Relaxed point defects in AgCuZnSiS4 (I-4)

Each is one defect in a periodic cell, named by the atoms that it adds and removes. Nearby atoms may have rearranged, and its site needn't be the most stable one. Unless it was free, the lattice is the bulk crystal's, which may come from another functional.

Si in place of one Ag atom (Ag5Cu6S24Si7Zn6, charge +3), loosely relaxed in r2SCAN:
48
Lattice="2.6453 -7.936 -5.5143 -2.6453 7.936 -5.5143 10.5813 0 0" pbc="T T T"
Ag 5.293 -0.003 -11.006
S 9.233 -1.19 -9.774
S 1.354 1.179 -9.772
S 3.789 -1.384 -9.576
S 6.796 1.376 -9.572
Zn 10.714 -2.763 -8.267
Zn 5.356 -2.644 -8.3
Si 2.648 -0.13 -8.308
Si 7.939 0.119 -8.309
Zn 5.227 2.636 -8.299
Zn -0.13 2.754 -8.268
S 1.27 -1.148 -7.054
S 6.704 -1.119 -7.087
S 3.881 1.109 -7.086
S 9.315 1.139 -7.055
S 4.003 -4.111 -6.997
S 9.326 -4.131 -7.009
S 1.257 4.12 -7.008
S 6.582 4.101 -6.996
Ag 2.639 -2.601 -5.555
Cu 5.293 -0.005 -5.568
Ag 7.945 2.589 -5.555
Cu 5.23 -5.312 -5.513
Cu 10.644 -5.274 -5.502
Ag 7.908 -2.682 -5.495
Cu 0.001 -0.004 -5.497
Ag 2.676 2.671 -5.496
Cu -0.062 5.263 -5.501
Cu 5.354 5.301 -5.514
S 6.357 -4.002 -4.028
S 11.684 -3.802 -3.982
S 4.135 -1.325 -4.02
S 9.377 -1.266 -3.995
S 1.206 1.256 -3.995
S 6.447 1.317 -4.02
S -1.1 3.792 -3.983
S 4.225 3.993 -4.029
Si 5.234 -2.675 -2.756
Zn 7.76 -0.124 -2.762
Zn 2.821 0.113 -2.758
Si 5.347 2.667 -2.757
Si 10.419 -2.621 -2.737
Si 0.165 2.611 -2.736
S 6.541 -1.58 -1.45
S 4.043 1.57 -1.45
S 1.166 -1.37 -1.252
S 9.415 1.363 -1.255
Si 0 -0.001 0

Si in place of one Ag atom (Ag5Cu6S24Si7Zn6, charge +2, atomic moments summing to 0.7 μB), relaxed in r2SCAN:
48
Lattice="2.6453 -7.936 -5.5143 -2.6453 7.936 -5.5143 10.5813 0 0" pbc="T T T"
Ag 5.291 -0.004 -11.019
S 3.784 -1.348 -9.552
S 9.151 -1.249 -9.63
S 1.431 1.248 -9.626
S 6.795 1.34 -9.55
Zn 5.328 -2.651 -8.296
Zn 10.662 -2.711 -8.258
Si 2.657 -0.07 -8.274
Si 7.924 0.062 -8.274
Zn 5.254 2.644 -8.294
Zn -0.08 2.705 -8.256
S 3.986 -4.138 -7.011
S 9.297 -4.141 -7.01
S 1.301 -1.143 -7.025
S 6.653 -1.135 -7.044
S 3.929 1.126 -7.045
S 9.281 1.135 -7.025
S 1.289 4.131 -7.009
S 6.6 4.13 -7.012
Cu 5.239 -5.319 -5.508
Cu 10.617 -5.317 -5.524
Ag 7.916 -2.677 -5.505
Ag 2.649 -2.629 -5.538
Cu 0.001 -0.004 -5.504
Cu 5.292 -0.004 -5.534
Ag 7.934 2.62 -5.538
Ag 2.67 2.667 -5.502
Cu -0.037 5.303 -5.523
Cu 5.347 5.311 -5.508
Si -2.638 7.929 -5.516
S 6.382 -3.989 -4.028
S 11.701 -3.901 -4.017
S 4.14 -1.33 -4.019
S 9.408 -1.301 -4.015
S 1.175 1.293 -4.015
S 6.445 1.32 -4.017
S -1.117 3.887 -4.012
S 4.204 3.981 -4.028
Si 5.259 -2.665 -2.759
Si 10.497 -2.648 -2.771
Zn 7.836 -0.081 -2.764
Zn 2.747 0.069 -2.768
Si 0.089 2.636 -2.766
Si 5.325 2.656 -2.758
S 6.572 -1.551 -1.471
S 4.01 1.541 -1.474
S 1.253 -1.454 -1.42
S 9.337 1.436 -1.407

Si in place of one Cu atom (Ag6Cu5S24Si7Zn6, charge +3), loosely relaxed in r2SCAN:
48
Lattice="2.6453 -7.936 -5.5143 -2.6453 7.936 -5.5143 10.5813 0 0" pbc="T T T"
Ag 5.289 -0.002 -11.006
S 3.72 -1.276 -9.467
S 9.125 -1.332 -9.503
S 1.455 1.328 -9.503
S 6.857 1.274 -9.467
Zn 5.262 -2.644 -8.292
Si 7.899 -0.126 -8.258
Si 2.68 0.125 -8.257
Zn 5.315 2.643 -8.291
Zn 10.444 -2.774 -8.248
Zn 0.134 2.767 -8.247
S 3.964 -4.244 -7.099
S 6.617 4.243 -7.101
S 9.216 -4.237 -6.958
S 6.589 -1.179 -6.978
S 3.992 1.176 -6.977
S 1.362 4.232 -6.958
S 1.305 -1.128 -6.845
S 9.277 1.119 -6.843
Cu 10.577 -5.388 -5.519
Cu 5.27 -5.309 -5.513
Ag 2.71 -2.802 -5.511
Ag 7.876 -2.704 -5.525
Si 0.002 -0.003 -5.517
Cu 5.291 -0.002 -5.516
Ag 2.704 2.701 -5.524
Ag 7.873 2.795 -5.516
Cu 5.31 5.305 -5.514
Cu 0 5.384 -5.519
S 9.467 -1.301 -4.177
S 1.111 1.301 -4.175
S 4.196 -1.388 -4.088
S 6.384 1.386 -4.089
S 11.743 -4.051 -4.024
S 6.431 -4.008 -4.018
S -1.164 4.045 -4.024
S 4.147 4.005 -4.017
Si 10.698 -2.676 -2.784
Si 5.338 -2.645 -2.769
Zn 2.806 -0.112 -2.762
Zn 7.769 0.111 -2.758
Si 5.24 2.641 -2.769
Si -0.119 2.676 -2.779
S 1.331 -1.455 -1.548
S 6.641 -1.482 -1.512
S 3.936 1.478 -1.513
S 9.248 1.45 -1.546
Ag 0.001 -0.002 -0.007

Si in place of one Cu atom (Ag6Cu5S24Si7Zn6, charge +2, atomic moments summing to 0.7 μB), loosely relaxed in r2SCAN:
48
Lattice="2.6453 -7.936 -5.5143 -2.6453 7.936 -5.5143 10.5813 0 0" pbc="T T T"
S 9.081 -1.324 -9.56
S 1.501 1.317 -9.556
S 3.777 -1.304 -9.517
S 6.776 1.295 -9.544
Zn 10.472 -2.73 -8.313
Zn 5.288 -2.645 -8.274
Si 7.884 -0.058 -8.331
Si 2.682 0.062 -8.303
Zn 5.293 2.641 -8.277
Zn 0.107 2.732 -8.327
S 9.234 1.176 -7.073
S 9.22 -4.181 -6.999
S 3.944 -4.144 -7.006
S 1.317 -1.155 -7.015
S 6.617 -1.146 -7.009
S 3.964 1.149 -6.999
S 6.635 4.136 -7.007
S 1.357 4.179 -7.002
Cu 5.283 -5.267 -5.517
Cu 10.546 -5.323 -5.514
Ag 2.626 -2.642 -5.481
Ag 7.934 -2.633 -5.518
Cu 5.293 -0.001 -5.531
Si 10.563 0.028 -5.504
Ag 2.644 2.64 -5.517
Ag 7.96 2.635 -5.486
Cu 0.03 5.314 -5.508
Cu 5.299 5.262 -5.519
S 6.455 -3.974 -4.03
S 11.717 -4.001 -4.03
S 4.188 -1.348 -4.042
S 9.448 -1.346 -4.002
S 1.169 1.334 -3.983
S 6.399 1.343 -4.041
S -1.139 3.991 -4.021
S 4.128 3.972 -4.027
Si 5.331 -2.652 -2.771
Si 5.252 2.647 -2.771
Si 10.647 -2.708 -2.711
Zn 2.755 -0.099 -2.7
Zn 7.841 0.081 -2.717
Si -0.06 2.692 -2.712
S 1.329 -1.511 -1.484
S 6.644 -1.516 -1.503
S 3.942 1.512 -1.5
S 9.251 1.5 -1.488
Ag 0 -0.003 -0.016
Ag 5.276 -0.017 -0.047

Si in place of one Zn atom (Ag6Cu6S24Si7Zn5, charge +2), relaxed in r2SCAN:
48
Lattice="2.6453 -7.936 -5.5143 -2.6453 7.936 -5.5143 10.5813 0 0" pbc="T T T"
S 9.099 -1.309 -9.555
S 6.804 1.344 -9.57
S 3.724 -1.264 -9.54
S 1.383 1.44 -9.481
Si 7.938 0.014 -8.36
Zn 10.571 -2.675 -8.274
Zn 5.302 -2.601 -8.278
Si 0.004 2.647 -8.257
Zn 5.293 2.64 -8.281
Si 2.624 -0.005 -8.203
S 9.361 1.261 -7.062
S 1.222 4.032 -7.057
S 9.267 -4.155 -6.993
S 3.96 -4.128 -7.043
S 1.287 -1.14 -6.993
S 6.676 -1.064 -7.014
S 3.948 1.153 -7.002
S 6.633 4.134 -7.004
Cu 5.258 -5.261 -5.547
Cu 10.643 -5.314 -5.537
Ag 2.639 -2.662 -5.541
Ag 7.926 -2.642 -5.532
Cu 0.006 0.038 -5.498
Cu 5.289 0.008 -5.518
Ag 7.925 2.625 -5.484
Ag 2.659 2.664 -5.481
Cu -0.031 5.251 -5.498
Cu 5.294 5.28 -5.517
S 11.849 -4.083 -3.966
S 6.431 -3.991 -4.049
S 9.496 -1.387 -4.027
S 4.126 -1.337 -4.043
S 1.148 1.333 -4.018
S 6.423 1.306 -4.003
S -1.152 3.952 -4.013
S 4.163 3.982 -4.001
Si 5.287 -2.661 -2.848
Zn 2.654 0.029 -2.763
Zn 7.921 -0.05 -2.762
Si 0.001 2.642 -2.767
Si 10.601 -2.64 -2.688
Si 5.294 2.643 -2.739
S 6.548 -1.587 -1.497
S 1.354 -1.501 -1.481
S 3.966 1.503 -1.48
S 9.268 1.476 -1.53
Ag 0.007 0.022 -0.018
Ag 5.299 -0.011 -0.008

Si in place of one Zn atom (Ag6Cu6S24Si7Zn5, charge +1, atomic moments summing to 0.6 μB), relaxed in r2SCAN:
48
Lattice="2.6453 -7.936 -5.5143 -2.6453 7.936 -5.5143 10.5813 0 0" pbc="T T T"
Ag 5.273 -0.006 -10.984
S 9.098 -1.307 -9.56
S 3.827 -1.422 -9.519
S 1.602 1.244 -9.47
S 6.8 1.347 -9.547
Si 0 2.644 -8.55
Zn 10.583 -2.655 -8.27
Si 7.971 0.03 -8.342
Zn 5.292 2.645 -8.253
Zn 5.364 -2.668 -8.233
Si 2.733 -0.114 -8.215
S 9.405 1.279 -7.143
S 1.177 4.009 -7.143
S 3.982 -4.167 -6.983
S 9.235 -4.133 -7.015
S 1.33 -1.171 -6.979
S 6.716 -1.078 -7.004
S 3.999 1.104 -6.983
S 6.584 4.186 -6.982
Ag 7.97 2.637 -5.571
Ag 2.612 2.651 -5.571
Ag 2.667 -7.859 -5.489
Cu 5.293 -5.336 -5.511
Cu 10.58 -5.248 -5.511
Ag 2.624 -2.723 -5.49
Ag 7.954 -2.642 -5.47
Cu 5.33 -0.017 -5.494
Cu 0.033 0.079 -5.535
Cu -0.032 5.211 -5.536
Cu 5.251 5.305 -5.493
S 6.426 -3.994 -4.033
S 11.627 -3.892 -3.957
S 4.129 -1.34 -4.047
S 9.401 -1.226 -4.004
S 6.447 1.347 -4.03
S 1.151 1.352 -3.999
S -1.15 3.938 -4
S 4.135 3.941 -4.029
Si 5.256 -2.677 -2.827
Zn 2.644 0.007 -2.755
Si 5.291 2.644 -2.764
Si 10.495 -2.535 -2.702
Zn 7.864 0.021 -2.719
Si 0 2.645 -2.729
S 6.512 -1.569 -1.49
S 1.315 -1.476 -1.465
S 3.993 1.485 -1.5
S 9.246 1.52 -1.469

Zn in place of one Cu atom (Ag16Cu15S64Si16Zn17, charge +1), relaxed in r2SCAN:
128
Lattice="10.5813 10.5813 0 -10.5813 10.5813 0 0 10.5813 11.0286" pbc="T T T"
Cu -2.641 7.935 0.003
Cu 2.653 7.934 0.003
Ag -5.302 10.566 0.003
Ag -0.001 10.57 0.008
Ag 5.303 10.566 0.004
Cu -2.657 13.221 0.003
Cu 2.639 13.219 0.002
Ag -5.291 15.86 -0.001
Ag 5.29 15.859 0
S -1.512 3.975 1.493
S -3.783 6.611 1.489
S 1.506 6.615 1.494
S -6.825 9.269 1.512
S -1.509 9.266 1.499
S 3.785 9.27 1.499
S -9.083 11.906 1.497
S -3.793 11.896 1.495
S 1.503 11.901 1.496
S 6.819 11.896 1.509
S -6.802 14.556 1.499
S -1.513 14.552 1.498
S 3.776 14.556 1.492
S -3.785 17.192 1.496
S 1.505 17.191 1.488
S -1.504 19.843 1.501
Zn 0.039 2.716 2.732
Zn -0.036 18.452 2.731
Si -2.645 5.299 2.755
Si 2.656 5.307 2.752
Zn -5.281 7.939 2.755
Zn 0.003 7.944 2.761
Zn 5.284 7.931 2.751
Si -7.923 10.616 2.751
Si -2.644 10.585 2.757
Si 2.643 10.584 2.757
Zn -5.28 13.24 2.752
Zn 0.001 13.227 2.76
Zn 5.285 13.23 2.753
Si -2.658 15.862 2.753
Si 2.644 15.87 2.755
Si -2.659 21.135 2.753
S -1.326 6.431 4.014
S -3.958 9.445 4.015
S 1.332 9.449 4.02
S -6.61 11.721 4.022
S -1.323 11.719 4.014
S 3.966 11.724 4.01
S -3.961 14.734 4.027
S 1.334 14.738 4.019
S 6.617 14.741 4.011
S -9.243 14.759 4.029
S -6.613 17.015 4.021
S -1.333 16.991 4.025
S 3.971 17.009 4.005
S -3.966 20.029 4.027
S 1.347 19.984 4.011
S -1.338 22.346 4.007
Cu -0.002 5.306 5.517
Cu -5.272 10.579 5.513
Cu -0.001 10.577 5.514
Cu 5.27 10.577 5.512
Ag -7.903 13.246 5.496
Ag -2.637 13.208 5.514
Ag 2.639 13.206 5.515
Ag 7.906 13.248 5.531
Cu 0 15.849 5.517
Cu -5.292 15.868 5.517
Cu 5.29 15.868 5.512
Ag -7.942 18.507 5.515
Ag -2.681 18.475 5.497
Ag 2.674 18.47 5.533
Ag 7.94 18.51 5.515
Zn 0.001 21.161 5.515
S -1.139 9.257 7.01
S -4.155 11.914 7.015
S 1.131 11.91 7.014
S -1.143 14.546 7.016
S 4.146 14.548 7.003
S -6.428 14.551 7.019
S -9.445 17.202 7.019
S -4.16 17.197 7.023
S 1.133 17.196 7.007
S 6.428 17.2 7.007
S -6.432 19.834 7.011
S -1.183 19.821 7.017
S 4.171 19.829 7
S -4.178 22.501 7.004
S 1.175 22.511 7.021
S -1.141 25.134 7.003
Si -0.001 7.942 8.272
Zn -2.639 10.584 8.269
Zn 2.643 10.586 8.267
Si -5.286 13.229 8.276
Si 0 13.227 8.272
Si 5.277 13.242 8.277
Zn -7.933 15.883 8.276
Zn -2.645 15.869 8.276
Zn 2.656 15.867 8.278
Zn 7.93 15.885 8.278
Si -5.297 18.521 8.275
Si 0.031 18.507 8.28
Si 5.303 18.509 8.277
Zn 2.714 21.132 8.294
Zn -2.711 21.202 8.294
Si -0.033 23.826 8.281
S -1.313 12.091 9.535
S -3.969 14.363 9.537
S 1.316 14.372 9.529
S -6.605 17.386 9.542
S -1.31 17.405 9.523
S 3.976 17.384 9.533
S -9.26 19.659 9.529
S -3.969 19.656 9.535
S 1.326 19.666 9.527
S 6.617 19.656 9.53
S -6.609 22.675 9.535
S -1.321 22.666 9.533
S 3.977 22.673 9.542
S -3.97 24.949 9.528
S 1.317 24.926 9.517
S -1.308 27.96 9.535
Cu 2.643 13.232 11.026
Ag -0.001 15.868 11.026
Cu 7.94 23.798 11.027
Ag 0 26.43 11.025
Cu -2.644 29.086 11.026
Cu 2.639 29.099 11.026
Ag 0 31.731 11.022

Cu in place of one Zn atom (Ag16Cu17S64Si16Zn15, charge -1), relaxed in r2SCAN:
128
Lattice="10.5813 10.5813 0 -10.5813 10.5813 0 0 10.5813 11.0286" pbc="T T T"
Ag -0.026 5.251 0.038
Cu -2.65 7.93 -0.001
Cu 2.644 7.929 0.003
Cu 7.932 7.934 0.002
Ag -5.296 10.564 0.001
Ag 5.295 10.571 0.005
Cu -7.936 13.201 0.028
Cu 7.938 13.244 0.029
Ag -5.297 15.855 0.01
Cu 2.643 18.516 -0.001
Ag 0.023 21.172 0.046
S -1.508 3.955 1.534
S -3.799 6.62 1.493
S 1.508 6.613 1.496
S -6.792 9.254 1.499
S -1.514 9.27 1.498
S 3.777 9.268 1.499
S -9.081 11.921 1.53
S -3.785 11.902 1.496
S 1.502 11.901 1.494
S 6.792 11.892 1.504
S -6.801 14.565 1.509
S -1.51 14.557 1.498
S 3.778 14.555 1.5
S -3.784 17.189 1.497
S 1.504 17.188 1.495
S -1.519 19.842 1.5
Si -2.637 5.275 2.729
Zn -5.289 7.939 2.75
Si -7.947 10.603 2.73
Zn 0.002 7.921 2.753
Si -2.648 10.585 2.758
Si 2.645 10.584 2.758
Cu -10.577 13.227 2.757
Zn -5.311 13.229 2.76
Zn 0.002 13.231 2.758
Zn 5.313 13.231 2.762
Si -7.957 15.866 2.787
Si -2.646 15.876 2.76
Si 2.646 15.875 2.757
Zn -5.289 18.521 2.768
Zn 0.002 18.543 2.756
Si -2.628 21.175 2.786
S -1.332 6.433 4.005
S -3.958 9.45 4.021
S 1.329 9.45 4.02
S -6.611 11.713 4.015
S -1.325 11.724 4.016
S 3.963 11.721 4.016
S -9.271 14.733 3.988
S -3.956 14.736 4.022
S 1.333 14.735 4.023
S 6.618 14.744 4.02
S -6.605 17.023 4.016
S -1.321 17.01 4.014
S 3.964 17.008 4.015
S -3.97 20.017 4.021
S 1.339 20.027 4.013
S -1.302 22.306 3.978
Cu 0.01 5.279 5.489
Cu -0.004 10.577 5.519
Ag -7.961 13.234 5.473
Ag -2.647 13.214 5.525
Ag 2.645 13.209 5.525
Cu -5.298 15.867 5.514
Cu 0.001 15.868 5.519
Cu 5.292 15.867 5.514
Ag -7.938 18.498 5.516
Ag -2.652 18.503 5.516
Ag 2.639 18.507 5.505
Ag 7.937 18.496 5.507
Cu -5.288 21.159 5.515
Cu -0.023 21.162 5.49
Cu 5.286 21.158 5.515
Ag -2.62 23.771 5.468
S -1.147 9.255 7.014
S -4.158 11.906 7.019
S 1.132 11.909 7.022
S -6.437 14.536 7.002
S -1.139 14.547 7.017
S 4.15 14.551 7.014
S -9.459 17.202 7.01
S -4.158 17.196 7.02
S 1.138 17.201 7.019
S 6.422 17.203 7.014
S -6.433 19.84 7.014
S -1.135 19.834 7.006
S 4.149 19.834 7.009
S -4.153 22.504 7.004
S 1.128 22.494 6.999
S -1.139 25.125 6.996
Si 0 7.941 8.274
Zn -2.633 10.596 8.289
Si -5.294 13.233 8.27
Si 0 13.23 8.287
Si 5.292 13.228 8.27
Zn -7.938 15.876 8.256
Zn -2.642 15.875 8.287
Zn 2.639 15.866 8.288
Zn 7.945 15.868 8.258
Si -5.292 18.521 8.271
Si -0.004 18.519 8.274
Si 5.29 18.521 8.273
Zn -7.934 21.167 8.288
Zn -2.645 21.168 8.255
Zn 2.637 21.173 8.257
Si -0.002 23.811 8.26
S -3.972 14.359 9.531
S 1.321 14.36 9.545
S -6.611 17.383 9.527
S -1.305 17.38 9.543
S 3.978 17.384 9.536
S -9.272 19.661 9.537
S -3.968 19.659 9.521
S 1.326 19.656 9.526
S 6.611 19.658 9.529
S -6.603 22.682 9.537
S -1.316 22.674 9.528
S 3.975 22.669 9.53
S 1.32 24.947 9.523
S -3.971 24.953 9.527
S -1.321 27.966 9.531
S -1.312 12.099 9.552
Ag -0.002 21.146 11.021
Cu -2.648 23.805 11.025
Cu 2.644 23.803 11.025
Ag 0 26.442 11.021
Ag 5.292 26.443 11.025

One Cu vacancy (Ag16Cu15S64Si16Zn16, charge -1), relaxed in r2SCAN:
127
Lattice="10.5813 10.5813 0 -10.5813 10.5813 0 0 10.5813 11.0286" pbc="T T T"
Ag 0.009 5.252 0.018
Cu -7.924 7.925 0.001
Cu -2.653 7.921 0.012
Cu 2.648 7.915 0.017
Ag 0 10.569 0.013
Cu -2.649 13.241 0.017
Cu 2.652 13.234 0.013
Cu 7.924 13.231 0.001
Ag -5.291 15.86 0.008
Ag -0.007 15.884 0.019
Ag 5.29 15.86 0.009
S -1.512 3.962 1.516
S -3.786 6.599 1.52
S 1.504 6.599 1.511
S -6.766 9.259 1.482
S -1.518 9.26 1.513
S 3.773 9.259 1.512
S -9.055 11.896 1.467
S -3.779 11.907 1.508
S 1.513 11.907 1.51
S 6.76 11.908 1.476
S -6.798 14.558 1.506
S -1.509 14.566 1.515
S 3.78 14.568 1.524
S -3.788 17.189 1.503
S 1.507 17.205 1.512
S -1.532 19.851 1.469
Si 7.94 10.611 2.742
Si 2.639 21.139 2.746
Zn -0.002 7.931 2.769
Si -2.651 10.582 2.769
Si 2.65 10.585 2.769
Zn -5.296 13.222 2.774
Zn 0.007 13.239 2.771
Zn 5.304 13.24 2.775
Si -7.946 15.857 2.775
Si -2.636 15.893 2.775
Si 2.642 15.892 2.775
Si 7.938 15.858 2.776
Zn -5.279 18.529 2.774
Zn 5.282 18.511 2.774
Zn 0.026 18.601 2.776
Zn -0.019 23.735 2.776
S -1.318 6.417 4.029
S -3.965 9.449 4.034
S 1.334 9.445 4.029
S -6.627 11.725 4.008
S -1.326 11.722 4.023
S 3.973 11.719 4.028
S -9.246 14.703 4.022
S -3.955 14.743 4.026
S 1.326 14.751 4.035
S -6.617 17.004 4.02
S -1.327 17.048 4.015
S 3.95 17.024 4.048
S -3.947 20.026 4.011
S 1.297 20.124 4.009
S -1.291 22.207 3.997
S 6.64 14.724 4.053
Cu 0 10.577 5.518
Ag -2.654 13.214 5.527
Ag 2.648 13.222 5.515
Cu -5.29 15.867 5.524
Cu -0.01 15.902 5.52
Cu 5.291 15.868 5.515
Ag -7.926 18.502 5.526
Ag 7.932 18.494 5.515
Ag 2.556 18.578 5.471
Cu -5.258 21.162 5.518
Cu 5.257 21.156 5.518
Ag -2.555 23.72 5.471
Cu 0.007 26.416 5.521
Ag -2.576 18.59 5.574
Ag 2.578 23.711 5.574
S -1.14 9.253 7.011
S -4.17 11.905 7.014
S 1.135 11.912 7.015
S -6.444 14.533 6.993
S 4.158 14.543 7.015
S -1.138 14.551 7.008
S -9.45 17.197 7.011
S -4.141 17.215 6.996
S 1.136 17.211 7.032
S 6.418 17.203 7.02
S -6.417 19.842 7.009
S 4.117 19.836 7.019
S -1.044 19.871 7.035
S -4.121 22.493 7.022
S 1.046 22.458 7.044
S -1.14 25.115 7.028
Zn -2.65 10.586 8.272
Si -0.002 13.234 8.273
Zn -7.931 15.867 8.27
Zn -2.647 15.884 8.272
Zn 2.641 15.883 8.267
Si -5.274 18.52 8.269
Si -0.027 18.525 8.295
Si 5.273 18.53 8.265
Zn -2.566 21.142 8.269
Zn -7.927 21.163 8.271
Zn 2.574 21.188 8.272
Si -5.273 23.8 8.265
Si 0.029 23.805 8.298
Si 5.275 23.81 8.269
Zn -2.636 26.447 8.266
Si 0.001 29.097 8.273
S -1.32 12.1 9.532
S -3.981 14.37 9.52
S 1.328 14.359 9.527
S -6.593 17.38 9.523
S 3.98 17.38 9.538
S -9.254 19.649 9.527
S -3.958 19.652 9.526
S 6.6 19.658 9.524
S -6.593 22.672 9.529
S 3.966 22.677 9.533
S -3.973 24.95 9.533
S -1.32 27.969 9.532
S -1.318 17.349 9.565
S 1.316 19.635 9.569
S -1.309 22.695 9.575
S 1.327 24.982 9.561
Cu 7.918 18.511 11.022
Ag 5.266 21.144 11.022
Ag -5.266 21.159 11.022
Cu -7.919 23.805 11.023
Ag 0 31.733 11.024
